Relaxed point defects in HfZrO4 (P-4m2)

Each is one defect in a periodic cell, named by the atoms that it adds and removes. Nearby atoms may have rearranged, and its site needn't be the most stable one. Unless it was free, the lattice is the bulk crystal's, which may come from another functional.

Mg in place of one Hf atom (Hf9MgO40Zr10), loosely relaxed in r2SCAN:
60
Lattice="3.5889 7.1778 -5.2154 3.5889 7.1778 5.2154 7.1778 -3.5889 -5.2154" pbc="T T T"
O 8.96 3.644 -8.865
Zr 9.055 1.802 -7.85
Zr 8.851 5.372 -7.743
O 10.741 5.305 -6.964
O 7.223 1.793 -6.74
O 7.093 5.33 -6.719
O 8.952 3.619 -6.221
O 8.901 7.106 -6.192
O 7.167 -1.843 -5.37
Hf 7.228 0.241 -5.246
Hf 10.753 3.583 -5.206
Hf 7.169 3.672 -5.206
Hf 10.713 7.202 -5.193
Hf 7.049 7.261 -5.197
O 7.178 5.434 -4.153
O 10.756 5.39 -4.219
O 10.823 8.982 -4.169
O 7.165 1.93 -4.125
O 3.586 5.347 -4.112
O 7.172 9.047 -4.139
O 8.992 3.611 -3.678
O 5.412 7.256 -3.659
O 5.64 -0.075 -3.634
O 8.677 -0.067 -3.605
O 5.356 3.6 -3.589
O 9.005 7.213 -3.619
O 9.009 10.791 -3.612
Zr 5.445 1.762 -2.599
Zr 8.94 1.814 -2.589
Zr 8.873 5.378 -2.635
Zr 5.342 5.452 -2.645
Zr 9.008 8.988 -2.569
Zr 5.467 8.995 -2.51
O 10.774 5.488 -1.633
O 7.171 1.645 -1.523
O 3.635 1.797 -1.508
O 3.635 5.453 -1.508
O 7.156 5.465 -1.539
O 7.222 8.976 -1.499
O 7.132 12.405 -1.538
O 1.79 0.006 -1.116
O 8.909 3.55 -1.133
O 5.462 3.575 -0.988
O 1.878 3.663 -0.99
O 5.395 7.239 -1.006
O 8.983 7.244 -1.012
O 8.97 10.716 -0.951
O 5.368 10.647 -0.931
Mg 7.13 14.09 -0.108
Hf 3.686 3.599 -0.023
Hf 7.194 7.163 -0.049
Hf 7.279 3.629 0.056
Hf 7.168 10.76 0.079
O 3.505 5.339 1.056
O 7.214 5.443 1.062
O 7.217 8.883 1.102
O 5.301 7.143 1.528
O 5.431 10.729 1.623
Zr 5.305 5.398 2.65
Zr 5.5 8.897 2.594

Mg in place of one Hf atom (Hf9MgO40Zr10, charge +2), loosely relaxed in r2SCAN:
60
Lattice="3.5889 7.1778 -5.2154 3.5889 7.1778 5.2154 7.1778 -3.5889 -5.2154" pbc="T T T"
Zr 8.978 1.85 -7.828
Zr 9.097 5.414 -7.769
O 7.149 1.971 -6.801
O 7.151 5.578 -6.756
O 10.942 5.492 -6.729
O 8.956 -0.002 -6.305
O 9.014 3.738 -6.275
O 9.079 7.165 -6.203
Hf 7.184 3.567 -5.266
Hf 10.961 7.206 -5.319
Hf 7.192 -0.117 -5.148
Hf 7.345 7.131 -5.094
Mg 14.018 10.785 -4.933
O 7.301 1.78 -4.24
O 7.212 5.285 -4.182
O 10.785 5.44 -4.181
O 10.733 8.904 -4.228
O 7.246 9.029 -4.183
O 7.156 -1.827 -4.062
O 3.598 5.395 -4.044
O 5.39 0.012 -3.66
O 5.394 3.521 -3.684
O 9.062 3.581 -3.749
O 5.581 7.146 -3.748
O 12.573 7.208 -3.724
O 12.398 10.793 -3.658
O 8.827 7.136 -3.613
Zr 8.83 1.822 -2.707
Zr 5.338 5.37 -2.65
Zr 5.479 8.88 -2.703
Zr 8.935 5.287 -2.598
Zr 8.973 8.943 -2.644
Zr 5.211 1.728 -2.514
O 7.112 1.78 -1.611
O 7.152 5.258 -1.556
O 3.364 1.392 -1.512
O 3.559 5.433 -1.452
O 10.773 5.382 -1.505
O 7.211 8.946 -1.501
O 5.236 3.459 -1.07
O 8.948 3.495 -1.145
O 5.412 7.14 -1.095
O 8.899 10.948 -1.101
O 5.62 11.11 -1.082
O 9.024 7.149 -1.032
Hf 7.135 3.53 -0.05
Hf 3.516 3.657 0.046
Hf 3.629 7.187 0.024
Hf 7.188 7.224 -0.036
Hf 7.254 10.788 0.146
O 7.144 5.407 0.961
O 3.631 5.364 1.149
O 7.17 8.983 1.092
O 1.802 3.549 1.514
O 5.487 3.559 1.468
O 5.378 7.213 1.487
Zr 5.586 5.348 2.384
Zr 5.292 9.047 2.523
O 3.924 5.842 3.841
O 4.754 6.893 4.09

Mg in place of one Hf atom (Hf9MgO40Zr10, charge -1, atomic moments summing to 0.9 μB), loosely relaxed in r2SCAN:
60
Lattice="3.5889 7.1778 -5.2154 3.5889 7.1778 5.2154 7.1778 -3.5889 -5.2154" pbc="T T T"
Zr 9.047 1.807 -7.825
Zr 8.858 5.379 -7.829
O 10.744 5.297 -7.06
O 7.216 1.79 -6.786
O 7.12 5.336 -6.768
O 8.98 3.592 -6.221
O 8.929 7.106 -6.221
Hf 7.225 0.071 -5.249
Hf 7.183 3.602 -5.237
Hf 7.089 7.194 -5.196
Hf 10.707 7.21 -5.219
O 7.172 -1.866 -4.517
O 10.742 5.392 -4.289
O 7.174 1.853 -4.183
O 7.213 5.359 -4.203
O 7.185 9.024 -4.197
O 10.724 8.964 -4.217
O 3.582 5.402 -4.134
O 9.017 3.586 -3.653
O 5.471 -0.008 -3.648
O 8.838 -0.013 -3.615
O 5.36 3.595 -3.621
O 5.574 7.188 -3.608
O 8.961 7.187 -3.623
O 8.986 10.796 -3.621
O 12.37 10.77 -3.607
Zr 5.403 1.79 -2.615
Zr 8.952 1.817 -2.596
Zr 5.386 5.411 -2.632
Zr 8.954 5.371 -2.61
Zr 5.473 8.977 -2.589
Zr 9.012 8.982 -2.595
O 7.17 1.705 -1.56
O 7.183 5.434 -1.564
O 10.781 5.587 -1.619
O 7.213 8.97 -1.553
O 7.134 12.381 -1.567
O 3.615 1.79 -1.547
O 3.642 5.429 -1.527
O 1.776 -0.004 -1.058
O 8.959 3.58 -1.076
O 5.438 3.583 -1.008
O 1.878 3.657 -0.976
O 5.391 7.233 -0.994
O 8.975 7.245 -0.997
O 8.971 10.725 -0.97
O 5.344 10.649 -0.95
Mg 7.159 14.214 -0.09
Hf 3.675 3.606 -0.003
Hf 7.265 3.624 0.028
Hf 3.595 7.163 0
Hf 7.195 7.22 -0.034
Hf 7.149 10.819 0.048
O 3.567 5.369 1.036
O 7.177 5.45 1.011
O 7.176 8.956 1.052
O 5.306 7.181 1.57
O 5.401 10.766 1.615
Zr 5.316 5.408 2.645
Zr 5.424 8.944 2.623

Mg in place of one Hf atom (Hf9MgO40Zr10, charge +1, atomic moments summing to 0.9 μB), loosely relaxed in r2SCAN:
60
Lattice="3.5889 7.1778 -5.2154 3.5889 7.1778 5.2154 7.1778 -3.5889 -5.2154" pbc="T T T"
Zr 9.01 1.849 -7.834
Zr 9.099 5.431 -7.778
O 7.201 1.876 -6.812
O 10.914 5.52 -6.771
O 7.19 5.576 -6.76
O 9.023 3.719 -6.242
O 9.079 7.191 -6.174
Hf 7.207 3.554 -5.26
Hf 10.96 7.215 -5.318
Hf 7.208 -0.1 -5.192
Hf 7.363 7.131 -5.071
Mg 13.981 10.816 -4.951
O 7.341 1.793 -4.249
O 7.21 5.271 -4.184
O 10.818 5.456 -4.218
O 10.724 8.927 -4.244
O 7.254 9.026 -4.188
O 7.167 -1.803 -4.107
O 3.605 5.4 -4.131
O 5.573 7.161 -3.781
O 9.102 3.606 -3.678
O 12.582 7.228 -3.712
O 5.412 0.029 -3.628
O 5.368 3.518 -3.64
O 8.824 7.139 -3.578
O 12.405 10.805 -3.616
Zr 8.835 1.837 -2.676
Zr 5.34 5.387 -2.691
Zr 5.466 8.906 -2.712
Zr 8.987 8.964 -2.61
Zr 5.184 1.723 -2.493
Zr 8.939 5.308 -2.54
O 7.109 1.773 -1.632
O 7.114 5.334 -1.567
O 3.34 1.332 -1.52
O 3.592 5.438 -1.507
O 10.779 5.443 -1.549
O 7.197 8.977 -1.526
O 8.902 3.527 -1.077
O 1.837 3.572 -1.072
O 5.389 7.203 -1.085
O 5.589 11.058 -1.068
O 5.245 3.438 -1.035
O 8.989 7.182 -0.98
O 8.978 10.854 -1.045
Hf 7.136 3.545 -0.06
Hf 3.63 7.203 0.037
Hf 7.167 7.229 -0.046
Hf 3.535 3.663 0.071
Hf 7.275 10.773 0.112
O 7.152 5.417 0.956
O 3.642 5.396 1.084
O 7.166 8.984 1.081
O 1.83 3.575 1.535
O 5.465 3.576 1.528
O 5.372 7.217 1.535
Zr 5.624 5.365 2.414
Zr 5.279 9.074 2.531
O 3.817 5.61 3.655
O 4.59 6.662 4.062

Mg in place of one Hf atom (Hf23MgO96Zr24, charge -2), relaxed in r2SCAN:
144
Lattice="0 -7.1778 -10.4308 7.1778 10.7667 0 7.1778 -10.7667 0" pbc="T T T"
Hf 7.175 -14.469 -10.409
Hf 7.178 -10.818 -10.425
Hf 7.178 -7.176 -10.425
Hf 7.178 -3.538 -10.41
Hf 7.18 0.107 -10.408
O 3.677 -8.987 -9.454
O 7.178 -9 -9.454
O 10.676 -8.99 -9.454
O 3.679 -5.369 -9.453
O 10.679 -5.372 -9.452
O 7.178 -16.202 -9.363
O 7.178 -12.618 -9.433
O 7.177 -5.358 -9.445
O 3.587 -1.796 -9.421
O 10.769 -1.796 -9.421
O 7.178 -1.738 -9.42
O 7.178 1.843 -9.362
O 5.423 -10.798 -8.857
O 8.935 -10.799 -8.858
O 2.011 -7.179 -8.817
O 5.467 -7.177 -8.827
O 8.888 -7.177 -8.827
O 12.344 -7.179 -8.817
O 1.828 -3.62 -8.846
O 5.424 -3.56 -8.842
O 8.931 -3.56 -8.841
O 12.529 -3.619 -8.846
O 5.349 0.028 -8.845
O 9.007 0.027 -8.844
Zr 5.38 -8.979 -7.851
Zr 8.976 -8.979 -7.851
Zr 5.384 -12.585 -7.832
Zr 8.973 -12.586 -7.832
Zr 1.774 -5.413 -7.829
Zr 5.383 -5.379 -7.839
Zr 8.973 -5.379 -7.839
Zr 12.586 -5.413 -7.828
Zr 5.39 -1.77 -7.823
Zr 8.966 -1.771 -7.822
Zr 5.408 1.821 -7.832
Zr 8.947 1.82 -7.83
O 7.179 -12.558 -6.798
O 3.59 -8.984 -6.805
O 7.178 -8.982 -6.804
O 10.766 -8.985 -6.804
O 3.589 -5.372 -6.802
O 7.178 -5.378 -6.796
O 10.767 -5.373 -6.802
O 3.589 -1.796 -6.8
O 7.178 -1.796 -6.789
O 10.768 -1.796 -6.8
O 7.177 1.796 -6.753
O 7.18 5.377 -6.752
O 5.381 -10.776 -6.24
O 8.976 -10.777 -6.241
O 5.379 -7.182 -6.213
O 8.976 -7.182 -6.213
O 1.788 -3.574 -6.208
O 5.383 -3.581 -6.212
O 8.972 -3.582 -6.212
O 12.569 -3.574 -6.209
O 5.392 -0.013 -6.212
O 8.965 -0.014 -6.213
O 5.395 3.587 -6.206
O 8.961 3.587 -6.207
Hf 7.179 -10.762 -5.25
Hf 3.59 -7.183 -5.214
Hf 7.178 -7.191 -5.222
Hf 10.766 -7.182 -5.215
Hf 0 -3.577 -5.198
Hf 3.589 -3.59 -5.213
Hf 7.177 -3.602 -5.216
Hf 10.767 -3.591 -5.213
Hf 3.587 0.002 -5.231
Hf 7.178 -0.001 -5.196
Hf 10.769 0.003 -5.231
Hf 7.178 3.595 -5.18
O 7.179 -12.54 -4.216
O 7.176 -8.988 -4.222
O 3.586 -5.388 -4.22
O 7.178 -5.401 -4.219
O 10.77 -5.388 -4.22
O 3.612 -1.787 -4.222
O 7.178 -1.805 -4.216
O 10.744 -1.788 -4.222
O 3.615 1.789 -4.22
O 7.178 1.795 -4.192
O 10.741 1.789 -4.22
O 7.179 5.401 -4.191
O 1.805 0.001 -3.677
O 12.552 0.004 -3.677
O 5.371 -7.19 -3.634
O 8.983 -7.191 -3.633
O 1.808 -3.579 -3.629
O 5.387 -3.596 -3.632
O 8.969 -3.598 -3.632
O 12.55 -3.578 -3.629
O 5.404 -0.001 -3.631
O 8.953 -0.001 -3.631
O 5.397 3.594 -3.623
O 8.96 3.593 -3.623
Zr 5.398 -9.001 -2.59
Zr 8.958 -9.004 -2.592
Zr 5.389 -5.398 -2.604
Zr 8.967 -5.399 -2.603
Zr 1.781 -1.763 -2.59
Zr 5.384 -1.798 -2.601
Zr 8.972 -1.798 -2.602
Zr 12.576 -1.76 -2.591
Zr 5.388 1.789 -2.593
Zr 8.969 1.789 -2.592
Zr 5.392 5.4 -2.593
Zr 8.965 5.399 -2.593
O 7.178 -8.802 -1.61
O 3.591 -5.384 -1.584
O 10.766 -5.384 -1.585
O 7.178 -5.331 -1.599
O 3.581 -1.819 -1.586
O 7.178 -1.773 -1.593
O 10.776 -1.818 -1.587
O 3.58 1.82 -1.586
O 7.178 1.773 -1.577
O 10.776 1.82 -1.584
O 7.179 5.336 -1.58
O 7.179 8.797 -1.609
O 1.773 -0.001 -1.061
O 12.583 -0.001 -1.061
O 5.372 -7.133 -0.98
O 8.981 -7.136 -0.98
O 5.386 -3.585 -1.007
O 8.97 -3.585 -1.008
O 5.365 0.002 -0.997
O 8.99 0.001 -0.997
O 5.387 3.587 -0.997
O 8.968 3.587 -0.997
O 5.374 7.134 -0.978
O 8.985 7.132 -0.977
Mg 7.178 -10.769 -0.015
Hf 3.601 -3.596 -0.004
Hf 10.757 -3.598 -0.006
Hf 3.52 0.002 -0.022
Hf 10.836 -0.004 -0.022
Hf 3.595 3.593 -0.004
Hf 10.759 3.591 -0.002
